Relaxed structures from a DFT study of a free-standing (100) film of 6 cation layers cut from antipolar orthorhombic (Pbca) Hf0.5Zr0.5O2; indexed on a 10.0 × 5.2 × 5.1 Å cell, Hf and Zr in alternate planes, with 1 × (O replaced by NH) on each face per 27 Å² cell

They can include metastable forms, forms that only their symmetry keeps from distorting, and reference structures, such as a clean host or a free molecule. Many lattices were held, and may come from another functional. Learned potentials proposed many of the starting structures, and made any amorphous part.

A film (2 H, 6 Hf, 2 N, 22 O and 6 Zr atoms), relaxed in r2SCAN+rVV10:
38
Lattice="5.0634 0 0 0 5.2385 0 0 0 31.1" pbc="T T F"
H 2.432 0.904 7.018
N 2.461 0.951 8.038
O 4.985 3.684 8.276
Zr 3.724 2.337 9.062
Hf 1.208 4.94 9.272
O 0.013 1.232 10.13
O 2.443 3.501 10.102
O 2.452 0.853 10.598
O 0.066 3.883 10.906
Zr 3.932 0.064 11.744
Hf 1.327 2.371 11.65
O 3.187 2.071 12.586
O 0.575 0.759 12.716
O 0.662 3.304 13.436
O 3.097 4.59 13.405
Zr 3.831 2.762 14.359
Hf 1.271 5.032 14.418
O 2.515 1.349 15.305
O 5.048 1.234 15.354
O 2.542 3.853 15.745
O 0.012 3.969 15.794
Zr 3.759 0.143 16.74
Hf 1.255 2.413 16.682
O 1.865 0.685 17.663
O 4.493 1.971 17.694
O 1.951 3.379 18.383
O 4.402 4.691 18.513
Zr 3.658 2.683 19.356
Hf 1.199 4.99 19.449
O 2.46 1.265 20.193
O 0.074 3.472 20.502
O 0.082 0.883 20.996
O 2.513 3.852 20.969
Hf 1.318 2.321 21.827
Zr 3.866 4.957 22.038
O 2.604 1.064 22.824
N 0.064 3.571 23.062
H 0.094 3.523 24.082

A film (2 H, 6 Hf, 2 N, 22 O and 6 Zr atoms), relaxed in r2SCAN+rVV10:
38
Lattice="5.0634 0 0 0 5.2385 0 0 0 31.1" pbc="T T F"
H 2.438 0.935 7.006
N 2.466 0.978 8.027
O 4.991 3.705 8.256
Zr 3.731 2.366 9.053
Hf 1.212 4.962 9.254
O 0.014 1.244 10.112
O 2.444 3.525 10.096
O 2.456 0.875 10.581
O 0.054 3.888 10.88
Hf 1.323 2.384 11.634
Zr 3.928 0.071 11.725
O 3.178 2.077 12.588
O 0.575 0.763 12.684
O 0.653 3.312 13.412
O 3.1 4.6 13.398
Zr 3.816 2.773 14.36
Hf 1.269 5.042 14.386
O 5.051 1.244 15.313
O 2.496 1.358 15.316
O 2.522 3.877 15.753
O 0.008 3.992 15.755
Zr 3.774 0.196 16.694
Hf 1.224 2.46 16.698
O 4.402 1.971 17.615
O 1.949 0.723 17.729
O 1.851 3.254 18.442
O 4.47 4.509 18.408
Zr 3.728 2.839 19.426
Hf 1.13 5.128 19.35
O 5.023 1.35 20.153
O 2.577 4.336 20.531
O 2.617 1.707 20.985
O 0.001 4.005 20.96
Zr 3.878 0.3 21.864
Hf 1.378 2.923 21.985
O 0.112 1.577 22.793
N 2.6 4.236 23.074
H 2.643 4.261 24.094

A film (2 H, 6 Hf, 2 N, 22 O and 6 Zr atoms), relaxed in r2SCAN+rVV10:
38
Lattice="5.0634 0 0 0 5.2385 0 0 0 31.1" pbc="T T F"
H 4.936 1.678 6.984
N 4.98 1.647 8.003
O 2.405 4.219 8.295
Hf 1.137 0.334 9.089
Zr 3.703 2.942 9.222
O 2.521 1.395 10.126
O 4.968 4.353 10.087
O 5.006 1.741 10.553
O 2.579 3.97 10.941
Zr 3.863 0.233 11.657
Hf 1.399 2.514 11.738
O 0.681 0.634 12.623
O 3.118 1.892 12.694
O 0.571 3.348 13.35
O 3.191 4.597 13.478
Zr 3.811 2.827 14.409
Hf 1.31 5.087 14.371
O 0.017 1.267 15.304
O 2.508 1.38 15.355
O 0.042 3.999 15.747
O 2.533 3.887 15.797
Zr 3.802 0.208 16.693
Hf 1.24 2.468 16.73
O 4.423 1.978 17.623
O 1.98 0.729 17.752
O 4.495 4.512 18.408
O 1.869 3.254 18.477
Zr 3.75 2.852 19.444
Hf 1.151 5.134 19.363
O 5.037 1.352 20.161
O 2.607 4.36 20.548
O 2.646 1.734 21.015
O 0.028 4.015 20.976
Zr 3.909 0.322 21.879
Hf 1.411 2.952 22.011
O 0.145 1.599 22.807
N 2.632 4.265 23.097
H 2.676 4.296 24.116
